Relaxed structures: P-3m1 Sb2Te(0001) on Fm-3m MgSe(100)

7 cells of Sb2Te(0001) on 8 of MgSe(100), with [1-100] along [011]; the film is strained by +3.1% and +2.1% in the plane and −3.8% along its normal. The learned potential PET-MAD placed the film on the substrate, for up to three pairs of terminations. DFT then relaxed up to 6 Å on each side of the interface, with the rest of the substrate held and the rest of the film rigid, and the same atoms of each slab alone.

The interface (56 Mg, 42 Sb, 56 Se and 21 Te atoms), relaxed in r2SCAN+rVV10:
175
Lattice="-7.7089 0 0 -3.8544 -15.4178 0 0 0 48" pbc="T T F"
Se -9.63 -13.498 6.931
Se -5.775 -13.498 6.931
Se -9.63 -9.643 6.931
Se -5.775 -9.643 6.931
Se -5.775 -5.789 6.931
Se -1.921 -5.789 6.931
Se -5.775 -1.935 6.931
Se -1.921 -1.935 6.931
Mg -7.704 -11.567 7.144
Mg -3.849 -11.567 7.144
Mg -7.704 -7.713 7.144
Mg -3.849 -7.713 7.144
Mg -7.704 -3.858 7.144
Mg -3.849 -3.858 7.144
Mg -7.704 -0.004 7.144
Mg -3.849 -0.004 7.144
Mg -9.635 -13.489 9.668
Mg -5.781 -13.489 9.668
Mg -9.635 -9.635 9.668
Mg -5.781 -9.635 9.668
Mg -5.781 -5.781 9.668
Mg -1.926 -5.781 9.668
Mg -5.781 -1.926 9.668
Mg -1.926 -1.926 9.668
Se -7.71 -11.566 9.774
Se -3.856 -11.566 9.774
Se -7.71 -7.712 9.774
Se -3.856 -7.712 9.774
Se -7.71 -3.857 9.774
Se -3.856 -3.857 9.774
Se -3.856 -0.003 9.774
Se -0.002 -0.003 9.774
Se -9.636 -13.491 12.462
Se -5.782 -13.491 12.462
Mg -7.709 -11.563 12.462
Mg -3.854 -11.563 12.462
Se -9.636 -9.636 12.462
Se -5.782 -9.636 12.462
Mg -7.709 -7.709 12.462
Mg -3.854 -7.709 12.462
Se -5.782 -5.782 12.462
Se -1.927 -5.782 12.462
Mg -7.709 -3.854 12.462
Mg -3.854 -3.854 12.462
Se -5.782 -1.927 12.462
Se -1.927 -1.927 12.462
Mg -3.854 0 12.462
Mg 0 0 12.462
Mg -9.636 -13.491 15.187
Mg -5.782 -13.491 15.187
Se -7.709 -11.563 15.187
Se -3.854 -11.563 15.187
Mg -9.636 -9.636 15.187
Mg -5.782 -9.636 15.187
Se -7.709 -7.709 15.187
Se -3.854 -7.709 15.187
Mg -5.782 -5.782 15.187
Mg -1.927 -5.782 15.187
Se -7.709 -3.854 15.187
Se -3.854 -3.854 15.187
Mg -5.782 -1.927 15.187
Mg -1.927 -1.927 15.187
Se -3.854 0 15.187
Se 0 0 15.187
Se -9.636 -13.491 17.913
Se -5.782 -13.491 17.913
Mg -7.709 -11.563 17.913
Mg -3.854 -11.563 17.913
Se -9.636 -9.636 17.913
Se -5.782 -9.636 17.913
Mg -7.709 -7.709 17.913
Mg -3.854 -7.709 17.913
Se -5.782 -5.782 17.913
Se -1.927 -5.782 17.913
Mg -7.709 -3.854 17.913
Mg -3.854 -3.854 17.913
Se -5.782 -1.927 17.913
Se -1.927 -1.927 17.913
Mg -3.854 0 17.913
Mg 0 0 17.913
Se -11.557 -15.416 20.63
Se -7.712 -11.56 20.603
Se -3.849 -11.562 20.631
Se -7.71 -7.706 20.624
Se -3.853 -7.707 20.631
Se -7.706 -3.852 20.632
Se -3.857 -3.854 20.617
Se -3.858 0.001 20.599
Mg -9.646 -13.488 20.68
Mg -5.768 -13.488 20.673
Mg -9.643 -9.629 20.685
Mg -5.774 -9.634 20.681
Mg -5.783 -5.783 20.688
Mg -1.926 -5.777 20.687
Mg -5.79 -1.929 20.683
Mg -1.917 -1.925 20.678
Mg -7.708 -15.411 23.2
Mg -7.707 -11.566 23.209
Mg -3.853 -3.837 23.249
Mg -3.853 -15.415 23.308
Mg -3.853 -11.557 23.307
Mg -7.707 -7.721 23.267
Mg -3.853 -7.692 23.295
Mg -7.708 -3.861 23.301
Se -9.628 -13.488 23.438
Se -5.783 -13.49 23.397
Se -9.634 -9.631 23.437
Se -5.781 -9.648 23.412
Se -5.782 -5.788 23.432
Se -1.927 -5.766 23.428
Se -5.778 -1.925 23.437
Se -1.927 -1.911 23.406
Sb -7.637 -13.392 26.466
Sb -3.819 -11.226 26.465
Sb -7.647 -8.937 26.459
Sb -3.803 -6.853 26.46
Sb -7.664 -4.541 26.46
Sb -3.788 -2.441 26.461
Sb -7.676 -0.173 26.466
Sb -8.957 -11.174 27.909
Sb -5.093 -9.017 27.946
Sb -8.952 -6.761 27.932
Sb -5.102 -4.626 27.924
Sb -5.102 -0.201 27.905
Sb -5.084 -13.405 27.961
Sb -1.235 -2.374 27.952
Sb -10.214 -13.401 30.178
Sb -6.352 -11.198 30.188
Sb -2.502 -8.996 30.181
Sb -6.354 -6.793 30.184
Sb -2.498 -4.592 30.186
Sb -6.358 -2.388 30.179
Sb -2.496 -0.186 30.189
Sb -7.636 -13.398 31.662
Sb -3.781 -11.196 31.662
Sb -7.636 -8.993 31.662
Sb -3.781 -6.79 31.662
Sb -7.636 -4.588 31.662
Sb -3.781 -2.385 31.662
Sb -7.636 -0.183 31.662
Te -5.06 -13.396 34.077
Te -8.915 -11.194 34.077
Te -5.06 -8.991 34.077
Te -8.915 -6.788 34.077
Te -5.06 -4.586 34.077
Te -1.206 -2.383 34.077
Te -5.06 -0.181 34.077
Sb -10.201 -13.394 35.709
Sb -6.346 -11.191 35.709
Sb -2.492 -8.989 35.709
Sb -6.346 -6.786 35.709
Sb -2.492 -4.584 35.709
Sb -6.346 -2.381 35.709
Sb -2.492 -0.179 35.709
Te -7.648 -13.394 37.58
Te -3.794 -11.192 37.58
Te -7.648 -8.989 37.58
Te -3.794 -6.787 37.58
Te -7.648 -4.584 37.58
Te -3.794 -2.381 37.58
Te -7.648 -0.179 37.58
Sb -5.089 -13.395 39.494
Sb -8.944 -11.192 39.494
Sb -5.089 -8.989 39.494
Sb -8.944 -6.787 39.494
Sb -5.089 -4.584 39.494
Sb -1.235 -2.382 39.494
Sb -5.089 -0.179 39.494
Te -10.238 -13.395 41.117
Te -6.383 -11.193 41.117
Te -2.529 -8.99 41.117
Te -6.384 -6.787 41.117
Te -2.529 -4.585 41.117
Te -6.383 -2.382 41.117
Te -2.529 -0.18 41.117

The strained slab of P-3m1 Sb2Te(0001) alone (42 Sb and 21 Te atoms), relaxed in r2SCAN+rVV10:
63
Lattice="-7.7089 0 0 -3.8544 -15.4178 0 0 0 28" pbc="T T F"
Sb -7.659 -13.403 6.648
Sb -3.805 -11.2 6.647
Sb -7.66 -8.999 6.646
Sb -3.805 -6.798 6.646
Sb -7.659 -4.595 6.648
Sb -3.805 -2.392 6.649
Sb -7.66 -0.189 6.649
Sb -5.085 -13.402 8.132
Sb -8.94 -11.201 8.132
Sb -5.086 -8.999 8.132
Sb -8.94 -6.797 8.133
Sb -5.085 -4.595 8.133
Sb -1.23 -2.392 8.132
Sb -5.085 -0.188 8.133
Sb -10.233 -13.404 10.389
Sb -6.379 -11.201 10.389
Sb -2.525 -8.999 10.389
Sb -6.379 -6.796 10.39
Sb -2.525 -4.594 10.389
Sb -6.379 -2.391 10.389
Sb -2.525 -0.189 10.389
Sb -7.662 -13.403 11.863
Sb -3.807 -11.2 11.863
Sb -7.662 -8.998 11.863
Sb -3.807 -6.795 11.863
Sb -7.662 -4.593 11.863
Sb -3.807 -2.39 11.863
Sb -7.662 -0.187 11.863
Te -5.086 -13.4 14.278
Te -8.94 -11.198 14.278
Te -5.086 -8.995 14.278
Te -8.94 -6.793 14.278
Te -5.086 -4.59 14.278
Te -1.232 -2.388 14.278
Te -5.086 -0.185 14.278
Sb -10.227 -13.399 15.91
Sb -6.372 -11.196 15.91
Sb -2.518 -8.993 15.91
Sb -6.372 -6.791 15.91
Sb -2.518 -4.588 15.91
Sb -6.372 -2.386 15.91
Sb -2.518 -0.183 15.91
Te -7.674 -13.399 17.782
Te -3.82 -11.196 17.782
Te -7.674 -8.994 17.782
Te -3.82 -6.791 17.782
Te -7.674 -4.588 17.782
Te -3.82 -2.386 17.782
Te -7.674 -0.183 17.782
Sb -5.115 -13.399 19.696
Sb -8.969 -11.197 19.696
Sb -5.115 -8.994 19.696
Sb -8.969 -6.791 19.696
Sb -5.115 -4.589 19.696
Sb -1.26 -2.386 19.696
Sb -5.115 -0.184 19.696
Te -10.264 -13.399 21.319
Te -6.409 -11.197 21.319
Te -2.555 -8.995 21.319
Te -6.409 -6.792 21.319
Te -2.555 -4.589 21.319
Te -6.409 -2.387 21.319
Te -2.555 -0.184 21.319

The interface (56 Mg, 42 Sb, 56 Se and 21 Te atoms), relaxed in r2SCAN+rVV10:
175
Lattice="-7.7089 0 0 -3.8544 -15.4178 0 0 0 48" pbc="T T F"
Se -9.63 -13.498 6.899
Se -5.775 -13.498 6.899
Se -9.63 -9.643 6.899
Se -5.775 -9.643 6.899
Se -5.775 -5.789 6.899
Se -1.921 -5.789 6.899
Se -5.775 -1.935 6.899
Se -1.921 -1.935 6.899
Mg -7.704 -11.567 7.112
Mg -3.849 -11.567 7.112
Mg -7.704 -7.713 7.112
Mg -3.849 -7.713 7.112
Mg -7.704 -3.858 7.112
Mg -3.849 -3.858 7.112
Mg -7.704 -0.004 7.112
Mg -3.849 -0.004 7.112
Mg -9.635 -13.489 9.636
Mg -5.781 -13.489 9.636
Mg -9.635 -9.635 9.636
Mg -5.781 -9.635 9.636
Mg -5.781 -5.781 9.636
Mg -1.926 -5.781 9.636
Mg -5.781 -1.926 9.636
Mg -1.926 -1.926 9.636
Se -7.71 -11.566 9.742
Se -3.856 -11.566 9.742
Se -7.71 -7.712 9.742
Se -3.856 -7.712 9.742
Se -7.71 -3.857 9.742
Se -3.856 -3.857 9.742
Se -3.856 -0.003 9.742
Se -0.002 -0.003 9.742
Se -9.636 -13.491 12.43
Se -5.782 -13.491 12.43
Mg -7.709 -11.563 12.43
Mg -3.854 -11.563 12.43
Se -9.636 -9.636 12.43
Se -5.782 -9.636 12.43
Mg -7.709 -7.709 12.43
Mg -3.854 -7.709 12.43
Se -5.782 -5.782 12.43
Se -1.927 -5.782 12.43
Mg -7.709 -3.854 12.43
Mg -3.854 -3.854 12.43
Se -5.782 -1.927 12.43
Se -1.927 -1.927 12.43
Mg -3.854 0 12.43
Mg 0 0 12.43
Mg -9.636 -13.491 15.155
Mg -5.782 -13.491 15.155
Se -7.709 -11.563 15.155
Se -3.854 -11.563 15.155
Mg -9.636 -9.636 15.155
Mg -5.782 -9.636 15.155
Se -7.709 -7.709 15.155
Se -3.854 -7.709 15.155
Mg -5.782 -5.782 15.155
Mg -1.927 -5.782 15.155
Se -7.709 -3.854 15.155
Se -3.854 -3.854 15.155
Mg -5.782 -1.927 15.155
Mg -1.927 -1.927 15.155
Se -3.854 0 15.155
Se 0 0 15.155
Se -9.636 -13.491 17.881
Se -5.782 -13.491 17.881
Mg -7.709 -11.563 17.881
Mg -3.854 -11.563 17.881
Se -9.636 -9.636 17.881
Se -5.782 -9.636 17.881
Mg -7.709 -7.709 17.881
Mg -3.854 -7.709 17.881
Se -5.782 -5.782 17.881
Se -1.927 -5.782 17.881
Mg -7.709 -3.854 17.881
Mg -3.854 -3.854 17.881
Se -5.782 -1.927 17.881
Se -1.927 -1.927 17.881
Mg -3.854 0 17.881
Mg 0 0 17.881
Se -7.712 -15.415 20.575
Se -3.854 -15.415 20.598
Se -7.71 -11.561 20.596
Se -3.856 -11.561 20.597
Se -7.709 -7.708 20.598
Se -3.857 -7.708 20.578
Mg -5.792 -5.781 20.645
Mg -1.919 -5.78 20.644
Se -7.708 -3.852 20.594
Se -3.857 -3.853 20.564
Mg -5.792 -1.924 20.644
Mg -1.919 -1.924 20.642
Mg -9.642 -13.486 20.653
Mg -5.778 -13.488 20.651
Mg -9.634 -9.634 20.653
Mg -5.786 -9.636 20.654
Mg -7.707 -11.565 23.238
Mg -3.853 -11.555 23.245
Mg -3.854 -7.7 23.193
Mg -3.855 -3.851 23.161
Mg -3.854 -0.002 23.184
Mg -7.709 -7.704 23.259
Mg -7.711 -3.85 23.257
Mg 0 0.001 23.259
Se -9.636 -13.491 23.402
Se -5.784 -13.497 23.396
Se -9.637 -9.625 23.398
Se -5.783 -9.632 23.403
Se -5.781 -5.774 23.392
Se -1.932 -5.772 23.379
Se -5.78 -1.928 23.391
Se -1.932 -1.93 23.377
Te -3.869 -14.974 26.483
Te -7.702 -12.623 26.473
Te -3.848 -10.598 26.475
Te -7.719 -8.239 26.481
Te -3.845 -6.153 26.486
Te -7.74 -3.896 26.487
Te -3.847 -1.66 26.486
Sb -9.042 -14.976 28.141
Sb -5.201 -12.652 28.098
Sb -9.054 -10.581 28.106
Sb -5.19 -8.245 28.135
Sb -9.055 -6.138 28.08
Sb -5.179 -3.899 28.148
Sb -1.348 -1.68 28.076
Te -10.276 -12.694 30.032
Te -6.426 -10.525 30.036
Te -6.4 -6.109 30.008
Te -6.399 -1.694 30.006
Te -6.454 -14.925 30.056
Te -2.597 -8.291 30.055
Te -2.614 -3.899 30.058
Sb -3.878 -14.916 31.953
Sb -7.733 -12.714 31.953
Sb -3.878 -10.511 31.953
Sb -7.733 -8.309 31.953
Sb -3.878 -6.106 31.953
Sb -7.733 -3.904 31.953
Sb -3.878 -1.701 31.953
Te -9.02 -14.914 33.585
Te -5.165 -12.711 33.585
Te -9.02 -10.509 33.585
Te -5.165 -8.306 33.585
Te -9.02 -6.104 33.585
Te -5.165 -3.901 33.585
Te -1.311 -1.698 33.585
Sb -6.444 -14.916 36.003
Sb -10.298 -12.713 36.003
Sb -6.444 -10.511 36.003
Sb -2.589 -8.309 36.003
Sb -6.444 -6.106 36.003
Sb -2.589 -3.903 36.003
Sb -6.444 -1.701 36.003
Sb -3.885 -14.916 37.463
Sb -7.74 -12.713 37.463
Sb -3.885 -10.511 37.463
Sb -7.74 -8.308 37.463
Sb -3.885 -6.106 37.463
Sb -7.74 -3.903 37.463
Sb -3.885 -1.701 37.463
Sb -9.03 -14.912 39.732
Sb -5.176 -12.709 39.732
Sb -9.03 -10.507 39.732
Sb -5.176 -8.304 39.732
Sb -9.03 -6.101 39.732
Sb -5.176 -3.899 39.732
Sb -1.321 -1.696 39.732
Sb -6.471 -14.916 41.196
Sb -10.325 -12.713 41.196
Sb -6.471 -10.511 41.196
Sb -2.616 -8.308 41.196
Sb -6.471 -6.106 41.196
Sb -2.616 -3.903 41.196
Sb -6.471 -1.701 41.196

The strained slab of P-3m1 Sb2Te(0001) alone (42 Sb and 21 Te atoms), relaxed in r2SCAN+rVV10:
63
Lattice="-7.7089 0 0 -3.8544 -15.4178 0 0 0 28" pbc="T T F"
Te -3.875 -14.913 6.631
Te -7.73 -12.71 6.631
Te -3.875 -10.508 6.631
Te -7.73 -8.305 6.631
Te -3.875 -6.103 6.631
Te -7.73 -3.9 6.631
Te -3.875 -1.698 6.631
Sb -9.013 -14.916 8.252
Sb -5.159 -12.714 8.252
Sb -9.013 -10.511 8.252
Sb -5.159 -8.309 8.252
Sb -9.013 -6.106 8.252
Sb -5.159 -3.904 8.252
Sb -1.304 -1.701 8.252
Te -6.457 -14.912 10.172
Te -10.312 -12.71 10.172
Te -6.457 -10.507 10.172
Te -2.603 -8.305 10.172
Te -6.457 -6.102 10.172
Te -2.603 -3.9 10.172
Te -6.457 -1.697 10.172
Sb -3.897 -14.916 12.078
Sb -7.752 -12.713 12.078
Sb -3.897 -10.511 12.078
Sb -7.752 -8.308 12.078
Sb -3.897 -6.106 12.078
Sb -7.752 -3.903 12.078
Sb -3.897 -1.701 12.078
Te -9.039 -14.913 13.71
Te -5.184 -12.711 13.71
Te -9.039 -10.508 13.71
Te -5.184 -8.306 13.71
Te -9.039 -6.103 13.71
Te -5.184 -3.901 13.71
Te -1.33 -1.698 13.71
Sb -6.462 -14.916 16.128
Sb -10.317 -12.713 16.128
Sb -6.462 -10.511 16.128
Sb -2.608 -8.308 16.128
Sb -6.462 -6.106 16.128
Sb -2.608 -3.903 16.128
Sb -6.462 -1.701 16.128
Sb -3.904 -14.916 17.587
Sb -7.758 -12.713 17.587
Sb -3.904 -10.511 17.587
Sb -7.758 -8.308 17.587
Sb -3.904 -6.106 17.587
Sb -7.758 -3.903 17.587
Sb -3.904 -1.7 17.587
Sb -9.049 -14.911 19.857
Sb -5.194 -12.709 19.857
Sb -9.049 -10.506 19.857
Sb -5.194 -8.304 19.857
Sb -9.049 -6.101 19.857
Sb -5.194 -3.899 19.857
Sb -1.34 -1.696 19.857
Sb -6.49 -14.916 21.321
Sb -10.344 -12.713 21.321
Sb -6.49 -10.511 21.321
Sb -2.635 -8.308 21.321
Sb -6.49 -6.105 21.321
Sb -2.635 -3.903 21.321
Sb -6.49 -1.7 21.321
